Relaxed surfaces of PrPdAu (C2/m)

Miller indices refer to the conventional cell with roughly a = 10.5 Å, b = 4.3 Å, c = 7.3 Å, beta = 124.8°. A slab's termination, or an adsorbate's site, needn't be the most stable one. Unless it was free, the lattice is the bulk crystal's, which may come from another functional.

A (11-2) slab with CO added as an adsorbate (6 Au, 1 C, 1 O, 6 Pd and 6 Pr atoms), relaxed in RPBE with the first 10 atoms held:
20
Lattice="5.7107 0 0 1.4012 8.8819 0 0 0 22.1434" pbc="T T F"
Pd 5.26 4.957 6.646
Au 5.27 2.216 7.135
Pr 6.299 7.887 7.107
Au 2.062 0.698 7.171
Pr 2.261 3.907 7.236
Pd 3.447 6.793 7.451
Pd 3.557 2.055 9.335
Pr 4.829 5.002 9.631
Au 1.881 6.749 9.729
Au 5.038 8.191 9.914
Pr 0.695 1.07 9.993
Pd 1.946 4.005 10.284
Pd 3.379 8.294 12.126
Au 3.451 5.478 12.383
Au 5.955 3.883 12.505
Pr 3.191 2.264 12.55
Pr 6.308 7.056 12.612
Pd 0.186 1.175 13.184
C 4.36 0.462 14.288
O 5.766 8.379 15.006

A (11-2) slab with CO added as an adsorbate (6 Au, 1 C, 1 O, 6 Pd and 6 Pr atoms), relaxed in RPBE with the first 10 atoms held:
20
Lattice="5.7107 0 0 1.4012 8.8819 0 0 0 22.1434" pbc="T T F"
Pd 5.26 4.957 6.646
Au 5.27 2.216 7.135
Pr 6.299 7.887 7.107
Au 2.062 0.698 7.171
Pr 2.261 3.907 7.236
Pd 3.447 6.793 7.451
Pd 3.557 2.055 9.335
Pr 4.829 5.002 9.631
Au 1.881 6.749 9.729
Au 5.038 8.191 9.914
Pr 0.697 1.054 10.059
Pd 1.954 4.024 10.273
Au 3.556 5.589 12.363
Pd 3.682 8.443 12.368
Au 5.904 3.824 12.467
Pr 3.11 2.415 12.587
Pr 6.465 6.995 12.626
Pd 5.754 1.044 13.024
C 3.794 0.282 13.892
O 5.453 8.251 14.675

A (11-2) slab with CO added as an adsorbate (6 Au, 1 C, 1 O, 6 Pd and 6 Pr atoms), relaxed in RPBE with the first 10 atoms held:
20
Lattice="5.7107 0 0 1.4012 8.8819 0 0 0 22.1434" pbc="T T F"
Pd 5.26 4.957 6.646
Au 5.27 2.216 7.135
Pr 6.299 7.887 7.107
Au 2.062 0.698 7.171
Pr 2.261 3.907 7.236
Pd 3.447 6.793 7.451
Pd 3.557 2.055 9.335
Pr 4.829 5.002 9.631
Au 1.881 6.749 9.729
Au 5.038 8.191 9.914
Pr 0.698 1.073 9.987
Pd 1.959 4.014 10.289
Pd 3.343 8.274 12.135
Au 3.49 5.429 12.412
Pr 3.17 2.187 12.483
Au 5.933 3.698 12.453
Pr 6.331 7.019 12.541
Pd 5.81 0.982 13.411
C 4.793 0.855 15.042
O 4.524 0.731 16.169

A (11-2) slab (6 Au, 6 Pd and 6 Pr atoms), relaxed in RPBE with the first 10 atoms held:
18
Lattice="5.7107 0 0 1.4012 8.8819 0 0 0 22.1434" pbc="T T F"
Pd 5.26 4.957 6.646
Au 5.27 2.216 7.135
Pr 6.299 7.887 7.107
Au 2.062 0.698 7.171
Pr 2.261 3.907 7.236
Pd 3.447 6.793 7.451
Pd 3.557 2.055 9.335
Pr 4.829 5.002 9.631
Au 1.881 6.749 9.729
Au 5.038 8.191 9.914
Pr 0.699 1.049 10.012
Pd 1.96 4.002 10.306
Pd 3.462 8.121 12.18
Pr 3.258 2.143 12.402
Au 5.962 3.829 12.511
Au 3.445 5.339 12.467
Pr 6.32 7.034 12.536
Pd 0.253 1.084 12.987
